Relaxed crystal structures

Y9Ga5S21 (R3), relaxed in r2SCAN:
{"group": "R3", "cell": {"a": 16.74, "c": 18.359}, "sites": [["Y", "9b", 0.0195, 0.8221, 0], ["Y", "9b", 0.0238, 0.8217, 0.3199], ["Y", "9b", 0.0282, 0.8261, 0.6592], ["Y", "9b", 0.1547, 0.4647, 0.4856], ["Y", "9b", 0.1581, 0.4658, 0.1655], ["Y", "9b", 0.1572, 0.4671, 0.8279], ["Ga", "3a", 0, 0, 0.2132], ["Ga", "3a", 0, 0, 0.4105], ["Ga", "3a", 0, 0, 0.7119], ["Ga", "3a", 0, 0, 0.9097], ["Ga", "9b", 0.0018, 0.3385, 0.6847], ["Ga", "9b", 0.0041, 0.668, 0.518], ["S", "9b", 0.0012, 0.333, 0.8958], ["S", "9b", 0.0025, 0.6682, 0.3957], ["S", "9b", 0.0103, 0.8816, 0.4596], ["S", "9b", 0.0097, 0.4609, 0.4026], ["S", "9b", 0.0108, 0.8889, 0.7944], ["S", "9b", 0.0126, 0.8824, 0.142], ["S", "9b", 0.0181, 0.4667, 0.7397], ["S", "9b", 0.0237, 0.4628, 0.0705], ["S", "9b", 0.1218, 0.0111, 0.2959], ["S", "9b", 0.1259, 0.7831, 0.9061], ["S", "9b", 0.1275, 0.0079, 0.959], ["S", "9b", 0.13, 0.7741, 0.2372], ["S", "9b", 0.1315, 0.0146, 0.6409], ["S", "9b", 0.1337, 0.7821, 0.5696]]}

Y4Al2O9 (P21/c), relaxed in PBE0:
{"group": "P2_1/c", "cell": {"a": 7.363, "b": 10.452, "c": 11.13, "beta": 108.53}, "sites": [["Y", "4e", 0.0229, 0.0959, 0.3055], ["Y", "4e", 0.1618, 0.6217, 0.5834], ["Y", "4e", 0.3394, 0.127, 0.9381], ["Y", "4e", 0.4764, 0.6096, 0.215], ["Al", "4e", 0.2175, 0.1796, 0.6279], ["Al", "4e", 0.3461, 0.6774, 0.8858], ["O", "4e", 0.0742, 0.234, 0.4807], ["O", "4e", 0.0773, 0.5056, 0.3935], ["O", "4e", 0.2121, 0.0171, 0.6548], ["O", "4e", 0.2107, 0.737, 0.2523], ["O", "4e", 0.2311, 0.2388, 0.2687], ["O", "4e", 0.3039, 0.5181, 0.839], ["O", "4e", 0.3628, 0.7303, 0.0377], ["O", "4e", 0.4335, 0.2396, 0.6163], ["O", "4e", 0.4353, 0.5077, 0.6075]]}

Y2Te3 (Fddd), relaxed in r2SCAN:
{"group": "Fddd", "origin": 2, "cell": {"a": 8.766, "b": 12.34, "c": 26.19}, "sites": [["Y", "16g", 0.125, 0.125, 0.0419], ["Y", "16g", 0.125, 0.125, 0.3761], ["Te", "16e", 0.3741, 0.125, 0.125], ["Te", "32h", 0.1219, 0.3744, 0.2074]]}

Y9Ga5S21 (P63), relaxed in r2SCAN:
{"group": "P6_3", "cell": {"a": 9.672, "c": 18.35}, "sites": [["Y", "6c", 0.8475, 0.6231, 0], ["Y", "6c", 0.8473, 0.6221, 0.324], ["Y", "6c", 0.8489, 0.623, 0.6625], ["Ga", "2a", 0, 0, 0.2128], ["Ga", "2a", 0, 0, 0.4124], ["Ga", "2b", "1/3", "2/3", 0.0176], ["Ga", "2b", "1/3", "2/3", 0.3554], ["Ga", "2b", "1/3", "2/3", 0.6889], ["S", "2b", "1/3", "2/3", 0.8957], ["S", "2b", "1/3", "2/3", 0.2324], ["S", "2b", "1/3", "2/3", 0.5671], ["S", "6c", 0.8914, 0.7535, 0.4626], ["S", "6c", 0.9, 0.7677, 0.7976], ["S", "6c", 0.8974, 0.7539, 0.1414], ["S", "6c", 0.9084, 0.4282, 0.9087], ["S", "6c", 0.9118, 0.4302, 0.2398], ["S", "6c", 0.9085, 0.4281, 0.5722]]}
